Relaxed point defects in HfTaN (P4/nmm)

Each is one defect in a periodic cell, named by the atoms that it adds and removes. Nearby atoms may have rearranged, and its site needn't be the most stable one. Unless it was free, the lattice is the bulk crystal's, which may come from another functional.

One interstitial N atom (Hf24N25Ta24), relaxed in r2SCAN with the lattice free:
73
Lattice="6.5578 0 7.8554 6.5578 0 -7.8555 -6.5578 9.8708 0.0001" pbc="T T T"
N 5.725 2.466 -6.811
N 2.448 5.761 -6.783
Hf 0.799 7.395 -6.685
Hf 4.09 4.124 -6.592
Ta 5.778 2.466 -4.656
Ta 2.448 9.073 -4.67
Ta 2.448 5.759 -4.598
Ta -0.8 9.049 -4.607
Ta 2.448 2.466 -4.542
Ta 4.131 0.818 -3.243
Ta 7.466 0.908 -3.206
Ta 7.466 4.024 -3.206
Ta 0.765 4.114 -3.243
Ta 4.131 4.114 -3.243
Ta 0.819 7.416 -3.248
Ta 4.077 7.416 -3.248
Hf 2.448 2.466 -1.252
Hf -0.865 5.759 -1.185
Hf 2.448 5.79 -1.185
Hf 5.761 5.759 -1.185
Hf -4.11 9.013 -1.185
Hf -0.797 9.043 -1.185
Hf 5.693 9.043 -1.185
N 0.788 0.811 -1.103
N 4.108 0.811 -1.103
Hf 5.767 2.466 -1.119
N 0.788 4.12 -1.103
N 4.108 4.12 -1.103
N -2.474 7.394 -1.053
N 0.812 7.408 -1.053
N 4.084 7.408 -1.053
Hf 2.448 9.06 -1.113
N 7.375 0.82 -0.996
N 10.636 0.82 -0.996
N 7.375 4.111 -0.996
Hf 9.006 2.466 -0.924
N 2.448 2.466 0.855
N 5.729 2.466 1.044
N -0.834 5.767 1.038
N 2.448 5.773 1.008
N 5.73 5.767 1.038
N -4.11 9.029 1.008
N -0.828 9.035 1.039
N 5.724 9.035 1.038
Hf 0.779 0.777 1.079
Hf 4.117 0.777 1.079
Hf 0.779 4.155 1.079
Hf 4.117 4.155 1.079
N 2.448 9.041 1.072
N 9.006 2.466 1.185
Hf -2.461 7.395 1.17
Hf 0.799 7.408 1.17
Hf 4.097 7.408 1.17
Hf 7.364 0.807 1.263
Hf 10.648 0.807 1.263
Hf 7.364 4.124 1.263
Ta 2.448 2.466 2.867
Ta 5.676 2.466 3.2
Ta 2.448 5.729 3.185
Ta -0.8 5.753 3.249
Ta 5.697 5.753 3.249
Ta -0.861 9.049 3.249
Ta 2.448 9.043 3.257
Ta 7.323 0.818 4.613
Ta 3.988 0.908 4.649
Ta 3.988 4.024 4.649
Ta 0.819 7.386 4.607
Ta 4.077 7.386 4.607
N 2.448 2.466 4.895
Hf 5.687 2.466 6.737
Hf 2.448 5.742 6.742
N 0.812 7.394 6.802
N 4.079 4.111 6.859
